Relaxed point defects in MgZr3N4 (I4/mmm)

Each is one defect in a periodic cell, named by the atoms that it adds and removes. Nearby atoms may have rearranged, and its site needn't be the most stable one. Unless it was free, the lattice is the bulk crystal's, which may come from another functional.

Co in place of one Mg atom (CoMg9N40Zr30, net moment 2.5 μB), relaxed in PBEsol:
80
Lattice="-9.0066 4.5033 0 -4.5033 -9.0066 0 4.5033 0 9.0448" pbc="T T T"
N -9.004 -6.754 0
Mg -8.988 -4.504 0
N -6.753 -4.501 -0.001
Mg -4.496 -4.487 0
N -4.5 -2.25 0.001
N -9.004 -2.249 0
N -11.255 0.001 0.001
Mg -9.009 -0.014 0
N -6.75 0.001 0.001
Mg -4.516 0.005 0.001
N -2.287 0.001 0.002
N -9.004 2.216 0.001
Co 0.013 0.003 0.12
Zr -4.503 -6.759 2.239
Zr -11.264 -4.501 2.239
N -9.01 -4.503 2.236
N -4.499 -4.507 2.236
N -9.005 0.006 2.238
N -4.495 0.004 2.239
Zr -2.243 0 2.242
Zr -9.002 2.259 2.239
Zr -4.5 2.252 2.249
N -6.748 -6.758 2.283
N -2.253 -6.757 2.28
Zr -6.748 -4.502 2.26
Zr -2.25 -4.501 2.258
Zr -9.004 -2.25 2.258
N -6.752 -2.25 2.288
Zr -4.5 -2.248 2.26
N -2.244 -2.246 2.284
Zr -6.754 0.003 2.262
N 0.003 0.001 2.286
N -6.756 2.259 2.283
Mg -6.752 -6.755 4.522
N -4.501 -6.756 4.521
Mg -2.251 -6.758 4.522
N -11.256 -4.501 4.521
Zr -9.001 -4.501 4.509
N -6.754 -4.502 4.523
Zr -4.503 -4.501 4.523
N -2.248 -4.502 4.521
N -9.004 -2.252 4.522
Mg -6.754 -2.251 4.524
N -4.5 -2.25 4.522
Mg -2.244 -2.247 4.521
N 0.004 -2.248 4.521
Zr -9.002 -0.001 4.523
N -6.752 0.002 4.523
Zr -4.502 0.003 4.524
N -2.247 0.002 4.52
Zr 0.004 0.003 4.533
Mg -6.751 2.259 4.522
N -4.501 2.255 4.522
N -2.245 -6.757 6.758
Zr 0.001 -6.764 6.797
Zr -4.501 -6.748 6.799
N -9.004 -4.501 6.782
Zr -6.763 -4.502 6.793
N -4.503 -4.504 6.809
Zr -2.247 -4.504 6.782
N 0.004 -4.503 6.809
N -6.756 -2.253 6.759
Zr -4.501 -2.253 6.784
N -2.249 -2.25 6.756
Zr 0.005 -2.252 6.793
Zr -6.751 0.003 6.787
N -4.5 0.006 6.809
Zr -2.255 0.004 6.791
N 0.007 0.003 6.799
Zr 2.272 0.001 6.804
N -6.749 2.256 6.758
Zr -4.499 2.265 6.8
N -2.251 2.257 6.757
Zr -2.228 -6.774 9.043
N 0.004 -6.716 9.044
N -6.715 -4.5 9.043
Zr -6.775 -2.27 9.042
Zr -2.248 -2.25 9.044
Zr 2.277 -2.229 9.043
Zr -2.27 2.274 9.042
